Relaxed structures from a DFT study of H2 adsorbed on Si-terminated PtSi(011) (axes b < a < c)

They can include metastable forms and reference structures, such as a clean host or a free molecule. Learned potentials proposed many of the starting structures, and made any amorphous part.

A slab (H2Pt48Si48), relaxed in rev-vdW-DF2 with the first 48 atoms held:
98
Lattice="13.2958 0 0 -5.9615 11.8844 0 0 0 25" pbc="T T F"
Si 6.135 1.099 6
Si 12.101 1.52 6
Si 1.321 4.07 6
Si 7.286 4.491 6
Si -3.494 7.041 6
Si 2.472 7.462 6
Si 4.988 10.012 6
Si -2.342 10.433 6
Pt 3.877 0.831 6.859
Pt 8.06 2.352 6.859
Pt -0.938 3.802 6.859
Pt 3.245 5.323 6.859
Pt 7.544 6.773 6.859
Pt -1.569 8.294 6.859
Pt 2.729 9.744 6.859
Pt 6.912 11.265 6.859
Pt 10.164 0.376 7.21
Pt 1.167 1.826 7.21
Pt 5.35 3.347 7.21
Pt 9.648 4.797 7.21
Pt 0.535 6.318 7.21
Pt 4.834 7.768 7.21
Pt -4.279 9.289 7.21
Pt 0.019 10.739 7.21
Si 7.906 0.108 8.069
Si 10.422 2.658 8.069
Si 3.091 3.079 8.069
Si 5.607 5.629 8.069
Si -1.723 6.051 8.069
Si 0.793 8.601 8.069
Si 6.758 9.022 8.069
Si -4.021 11.572 8.069
Si 4.608 0.151 9.099
Si 7.124 2.701 9.099
Si -0.206 3.122 9.099
Si 2.31 5.672 9.099
Si 8.275 6.093 9.099
Si -2.505 8.643 9.099
Si 3.461 9.065 9.099
Si 5.977 11.615 9.099
Pt 0.567 0.984 9.958
Pt 4.866 2.433 9.958
Pt 9.049 3.955 9.958
Pt 0.051 5.405 9.958
Pt 4.234 6.926 9.958
Pt 8.533 8.376 9.958
Pt -0.58 9.897 9.958
Pt 3.719 11.347 9.958
Pt 6.953 0.474 10.266
Pt 11.175 1.971 10.266
Pt 2.139 3.445 10.266
Pt 6.361 4.942 10.265
Pt -2.676 6.416 10.266
Pt 1.547 7.913 10.266
Pt 5.806 9.387 10.266
Pt -3.268 10.884 10.266
Si 2.845 1.302 11.12
Si 8.944 1.641 11.12
Si -1.97 4.273 11.12
Si 4.128 4.612 11.12
Si 6.512 7.244 11.12
Si -0.685 7.583 11.12
Si 1.698 10.215 11.12
Si 7.796 10.554 11.12
Si -0.436 1.228 12.288
Si 5.534 1.646 12.288
Si 8.046 4.199 12.288
Si 0.72 4.617 12.289
Si 3.231 7.17 12.289
Si 9.201 7.589 12.289
Si -1.583 10.141 12.288
Si 4.387 10.56 12.289
Pt 10.535 0.985 13.048
Pt 1.546 2.43 13.048
Pt 5.719 3.956 13.042
Pt 10.027 5.401 13.048
Pt 0.906 6.927 13.048
Pt 5.213 8.373 13.048
Pt -3.909 9.898 13.048
Pt 0.398 11.343 13.048
Pt 3.577 0.43 13.199
Pt 7.835 1.904 13.198
Pt -1.237 3.401 13.199
Pt 3.022 4.876 13.2
Pt 7.244 6.372 13.199
Pt -1.793 7.847 13.199
Pt 2.43 9.343 13.199
Pt 6.689 10.818 13.199
Si 1.296 0.173 14.162
Si 3.816 2.721 14.165
Si 9.776 3.144 14.162
Si -0.999 5.692 14.163
Si 4.963 6.115 14.163
Si 7.482 8.663 14.163
Si 0.148 9.087 14.163
Si 2.668 11.635 14.164
H 6.445 3.418 16.807
H 6.76 4.018 17.133

A slab (H2Pt48Si48), relaxed in rev-vdW-DF2 with the first 48 atoms held:
98
Lattice="13.2958 0 0 -5.9615 11.8844 0 0 0 25" pbc="T T F"
Si 6.135 1.099 6
Si 12.101 1.52 6
Si 1.321 4.07 6
Si 7.286 4.491 6
Si -3.494 7.041 6
Si 2.472 7.462 6
Si 4.988 10.012 6
Si -2.342 10.433 6
Pt 3.877 0.831 6.859
Pt 8.06 2.352 6.859
Pt -0.938 3.802 6.859
Pt 3.245 5.323 6.859
Pt 7.544 6.773 6.859
Pt -1.569 8.294 6.859
Pt 2.729 9.744 6.859
Pt 6.912 11.265 6.859
Pt 10.164 0.376 7.21
Pt 1.167 1.826 7.21
Pt 5.35 3.347 7.21
Pt 9.648 4.797 7.21
Pt 0.535 6.318 7.21
Pt 4.834 7.768 7.21
Pt -4.279 9.289 7.21
Pt 0.019 10.739 7.21
Si 7.906 0.108 8.069
Si 10.422 2.658 8.069
Si 3.091 3.079 8.069
Si 5.607 5.629 8.069
Si -1.723 6.051 8.069
Si 0.793 8.601 8.069
Si 6.758 9.022 8.069
Si -4.021 11.572 8.069
Si 4.608 0.151 9.099
Si 7.124 2.701 9.099
Si -0.206 3.122 9.099
Si 2.31 5.672 9.099
Si 8.275 6.093 9.099
Si -2.505 8.643 9.099
Si 3.461 9.065 9.099
Si 5.977 11.615 9.099
Pt 0.567 0.984 9.958
Pt 4.866 2.433 9.958
Pt 9.049 3.955 9.958
Pt 0.051 5.405 9.958
Pt 4.234 6.926 9.958
Pt 8.533 8.376 9.958
Pt -0.58 9.897 9.958
Pt 3.719 11.347 9.958
Pt 6.953 0.473 10.266
Pt 11.175 1.97 10.266
Pt 2.139 3.445 10.266
Pt 6.361 4.942 10.266
Pt -2.676 6.416 10.265
Pt 1.547 7.913 10.266
Pt 5.806 9.387 10.266
Pt -3.268 10.884 10.266
Si 2.845 1.302 11.12
Si 8.943 1.641 11.12
Si -1.969 4.273 11.12
Si 4.129 4.612 11.12
Si 6.512 7.245 11.12
Si -0.685 7.583 11.12
Si 1.697 10.215 11.12
Si 7.796 10.554 11.12
Si -0.436 1.228 12.289
Si 5.534 1.646 12.288
Si 8.045 4.198 12.288
Si 0.719 4.618 12.289
Si 3.231 7.17 12.289
Si 9.201 7.589 12.288
Si -1.583 10.141 12.288
Si 4.386 10.56 12.288
Pt 10.534 0.985 13.048
Pt 1.545 2.43 13.048
Pt 5.72 3.956 13.048
Pt 10.026 5.401 13.045
Pt 0.905 6.927 13.048
Pt 5.213 8.372 13.048
Pt -3.909 9.898 13.048
Pt 0.398 11.343 13.048
Pt 3.577 0.43 13.199
Pt 7.835 1.904 13.199
Pt -1.238 3.401 13.199
Pt 3.021 4.875 13.199
Pt 7.244 6.371 13.198
Pt -1.793 7.846 13.199
Pt 2.43 9.343 13.199
Pt 6.688 10.818 13.199
Si 1.295 0.173 14.163
Si 3.815 2.721 14.163
Si 9.777 3.144 14.163
Si -1 5.692 14.164
Si 4.963 6.115 14.164
Si 7.482 8.663 14.162
Si 0.148 9.086 14.163
Si 2.667 11.634 14.163
H 9.197 6.055 16.509
H 9.232 6.062 17.26

A slab (H2Pt48Si48), relaxed in rev-vdW-DF2 with the first 48 atoms held:
98
Lattice="13.2958 0 0 -5.9615 11.8844 0 0 0 25" pbc="T T F"
Si 6.135 1.099 6
Si 12.101 1.52 6
Si 1.321 4.07 6
Si 7.286 4.491 6
Si -3.494 7.041 6
Si 2.472 7.462 6
Si 4.988 10.012 6
Si -2.342 10.433 6
Pt 3.877 0.831 6.859
Pt 8.06 2.352 6.859
Pt -0.938 3.802 6.859
Pt 3.245 5.323 6.859
Pt 7.544 6.773 6.859
Pt -1.569 8.294 6.859
Pt 2.729 9.744 6.859
Pt 6.912 11.265 6.859
Pt 10.164 0.376 7.21
Pt 1.167 1.826 7.21
Pt 5.35 3.347 7.21
Pt 9.648 4.797 7.21
Pt 0.535 6.318 7.21
Pt 4.834 7.768 7.21
Pt -4.279 9.289 7.21
Pt 0.019 10.739 7.21
Si 7.906 0.108 8.069
Si 10.422 2.658 8.069
Si 3.091 3.079 8.069
Si 5.607 5.629 8.069
Si -1.723 6.051 8.069
Si 0.793 8.601 8.069
Si 6.758 9.022 8.069
Si -4.021 11.572 8.069
Si 4.608 0.151 9.099
Si 7.124 2.701 9.099
Si -0.206 3.122 9.099
Si 2.31 5.672 9.099
Si 8.275 6.093 9.099
Si -2.505 8.643 9.099
Si 3.461 9.065 9.099
Si 5.977 11.615 9.099
Pt 0.567 0.984 9.958
Pt 4.866 2.433 9.958
Pt 9.049 3.955 9.958
Pt 0.051 5.405 9.958
Pt 4.234 6.926 9.958
Pt 8.533 8.376 9.958
Pt -0.58 9.897 9.958
Pt 3.719 11.347 9.958
Pt 6.953 0.473 10.266
Pt 11.175 1.971 10.265
Pt 2.139 3.445 10.266
Pt 6.361 4.942 10.266
Pt -2.676 6.416 10.266
Pt 1.547 7.913 10.266
Pt 5.806 9.387 10.266
Pt -3.268 10.884 10.266
Si 2.845 1.302 11.12
Si 8.943 1.641 11.12
Si -1.97 4.273 11.12
Si 4.129 4.612 11.12
Si 6.512 7.244 11.12
Si -0.685 7.583 11.12
Si 1.698 10.215 11.12
Si 7.797 10.554 11.12
Si -0.436 1.228 12.288
Si 5.534 1.646 12.289
Si 8.046 4.199 12.289
Si 0.719 4.617 12.288
Si 3.231 7.17 12.288
Si 9.201 7.589 12.288
Si -1.583 10.141 12.288
Si 4.386 10.559 12.288
Pt 10.534 0.985 13.043
Pt 1.545 2.43 13.048
Pt 5.72 3.956 13.048
Pt 10.027 5.401 13.048
Pt 0.906 6.927 13.048
Pt 5.212 8.372 13.048
Pt -3.909 9.899 13.048
Pt 0.398 11.343 13.048
Pt 3.577 0.43 13.199
Pt 7.836 1.904 13.2
Pt -1.237 3.401 13.199
Pt 3.021 4.875 13.199
Pt 7.244 6.372 13.199
Pt -1.793 7.847 13.199
Pt 2.43 9.343 13.199
Pt 6.688 10.817 13.198
Si 1.295 0.173 14.163
Si 3.815 2.721 14.163
Si 9.778 3.143 14.163
Si -0.999 5.692 14.163
Si 4.963 6.116 14.163
Si 7.482 8.664 14.164
Si 0.148 9.087 14.162
Si 2.667 11.634 14.164
H 11.179 0.288 16.616
H 11.502 0.667 17.179

A slab (H2Pt48Si48), relaxed in rev-vdW-DF2 with the first 48 atoms held:
98
Lattice="13.2958 0 0 -5.9615 11.8844 0 0 0 25" pbc="T T F"
Si 6.135 1.099 6
Si 12.101 1.52 6
Si 1.321 4.07 6
Si 7.286 4.491 6
Si -3.494 7.041 6
Si 2.472 7.462 6
Si 4.988 10.012 6
Si -2.342 10.433 6
Pt 3.877 0.831 6.859
Pt 8.06 2.352 6.859
Pt -0.938 3.802 6.859
Pt 3.245 5.323 6.859
Pt 7.544 6.773 6.859
Pt -1.569 8.294 6.859
Pt 2.729 9.744 6.859
Pt 6.912 11.265 6.859
Pt 10.164 0.376 7.21
Pt 1.167 1.826 7.21
Pt 5.35 3.347 7.21
Pt 9.648 4.797 7.21
Pt 0.535 6.318 7.21
Pt 4.834 7.768 7.21
Pt -4.279 9.289 7.21
Pt 0.019 10.739 7.21
Si 7.906 0.108 8.069
Si 10.422 2.658 8.069
Si 3.091 3.079 8.069
Si 5.607 5.629 8.069
Si -1.723 6.051 8.069
Si 0.793 8.601 8.069
Si 6.758 9.022 8.069
Si -4.021 11.572 8.069
Si 4.608 0.151 9.099
Si 7.124 2.701 9.099
Si -0.206 3.122 9.099
Si 2.31 5.672 9.099
Si 8.275 6.093 9.099
Si -2.505 8.643 9.099
Si 3.461 9.065 9.099
Si 5.977 11.615 9.099
Pt 0.567 0.984 9.958
Pt 4.866 2.433 9.958
Pt 9.049 3.955 9.958
Pt 0.051 5.405 9.958
Pt 4.234 6.926 9.958
Pt 8.533 8.376 9.958
Pt -0.58 9.897 9.958
Pt 3.719 11.347 9.958
Pt 6.953 0.473 10.266
Pt 11.175 1.971 10.265
Pt 2.139 3.445 10.266
Pt 6.361 4.942 10.266
Pt -2.676 6.416 10.266
Pt 1.547 7.913 10.266
Pt 5.806 9.387 10.266
Pt -3.268 10.884 10.266
Si 2.845 1.302 11.12
Si 8.943 1.642 11.12
Si -1.97 4.273 11.12
Si 4.129 4.612 11.12
Si 6.512 7.244 11.12
Si -0.685 7.583 11.12
Si 1.698 10.215 11.12
Si 7.797 10.554 11.12
Si -0.436 1.228 12.288
Si 5.534 1.646 12.289
Si 8.046 4.199 12.289
Si 0.719 4.617 12.288
Si 3.231 7.17 12.288
Si 9.201 7.589 12.289
Si -1.583 10.141 12.288
Si 4.386 10.559 12.288
Pt 10.534 0.984 13.044
Pt 1.545 2.43 13.048
Pt 5.72 3.956 13.048
Pt 10.027 5.401 13.048
Pt 0.905 6.927 13.048
Pt 5.212 8.372 13.048
Pt -3.909 9.898 13.048
Pt 0.398 11.343 13.048
Pt 3.577 0.429 13.199
Pt 7.836 1.904 13.2
Pt -1.238 3.401 13.199
Pt 3.021 4.875 13.199
Pt 7.244 6.372 13.199
Pt -1.793 7.846 13.199
Pt 2.43 9.343 13.199
Pt 6.688 10.817 13.198
Si 1.295 0.173 14.163
Si 3.815 2.721 14.163
Si 9.777 3.144 14.163
Si -1 5.691 14.163
Si 4.962 6.115 14.163
Si 7.482 8.664 14.164
Si 0.148 9.086 14.163
Si 2.668 11.634 14.163
H 11.459 0.598 16.531
H 11.42 0.64 17.281

A slab (H2Pt48Si48), relaxed in rev-vdW-DF2 with the first 48 atoms held:
98
Lattice="13.2958 0 0 -5.9615 11.8844 0 0 0 25" pbc="T T F"
Si 6.135 1.099 6
Si 12.101 1.52 6
Si 1.321 4.07 6
Si 7.286 4.491 6
Si -3.494 7.041 6
Si 2.472 7.462 6
Si 4.988 10.012 6
Si -2.342 10.433 6
Pt 3.877 0.831 6.859
Pt 8.06 2.352 6.859
Pt -0.938 3.802 6.859
Pt 3.245 5.323 6.859
Pt 7.544 6.773 6.859
Pt -1.569 8.294 6.859
Pt 2.729 9.744 6.859
Pt 6.912 11.265 6.859
Pt 10.164 0.376 7.21
Pt 1.167 1.826 7.21
Pt 5.35 3.347 7.21
Pt 9.648 4.797 7.21
Pt 0.535 6.318 7.21
Pt 4.834 7.768 7.21
Pt -4.279 9.289 7.21
Pt 0.019 10.739 7.21
Si 7.906 0.108 8.069
Si 10.422 2.658 8.069
Si 3.091 3.079 8.069
Si 5.607 5.629 8.069
Si -1.723 6.051 8.069
Si 0.793 8.601 8.069
Si 6.758 9.022 8.069
Si -4.021 11.572 8.069
Si 4.608 0.151 9.099
Si 7.124 2.701 9.099
Si -0.206 3.122 9.099
Si 2.31 5.672 9.099
Si 8.275 6.093 9.099
Si -2.505 8.643 9.099
Si 3.461 9.065 9.099
Si 5.977 11.615 9.099
Pt 0.567 0.984 9.958
Pt 4.866 2.433 9.958
Pt 9.049 3.955 9.958
Pt 0.051 5.405 9.958
Pt 4.234 6.926 9.958
Pt 8.533 8.376 9.958
Pt -0.58 9.897 9.958
Pt 3.719 11.347 9.958
Pt 6.953 0.474 10.266
Pt 11.175 1.971 10.266
Pt 2.139 3.445 10.265
Pt 6.361 4.941 10.266
Pt -2.676 6.416 10.266
Pt 1.546 7.913 10.266
Pt 5.806 9.387 10.266
Pt -3.268 10.884 10.266
Si 2.846 1.302 11.12
Si 8.943 1.641 11.12
Si -1.97 4.274 11.12
Si 4.129 4.612 11.12
Si 6.512 7.244 11.12
Si -0.685 7.583 11.12
Si 1.698 10.215 11.12
Si 7.796 10.554 11.12
Si -0.437 1.227 12.288
Si 5.534 1.647 12.289
Si 8.046 4.199 12.289
Si 0.72 4.618 12.288
Si 3.231 7.17 12.288
Si 9.201 7.589 12.288
Si -1.583 10.142 12.288
Si 4.387 10.56 12.288
Pt 10.534 0.985 13.048
Pt 1.545 2.43 13.044
Pt 5.72 3.957 13.048
Pt 10.027 5.401 13.048
Pt 0.905 6.927 13.048
Pt 5.212 8.372 13.048
Pt -3.909 9.899 13.048
Pt 0.398 11.343 13.048
Pt 3.577 0.43 13.199
Pt 7.836 1.905 13.199
Pt -1.238 3.4 13.198
Pt 3.021 4.875 13.199
Pt 7.244 6.372 13.199
Pt -1.793 7.847 13.199
Pt 2.43 9.343 13.199
Pt 6.688 10.818 13.199
Si 1.295 0.173 14.163
Si 3.814 2.721 14.163
Si 9.777 3.145 14.164
Si -1 5.692 14.162
Si 4.962 6.115 14.163
Si 7.482 8.663 14.163
Si 0.148 9.087 14.163
Si 2.668 11.634 14.163
H 0.763 3.118 16.553
H 0.828 3.112 17.302
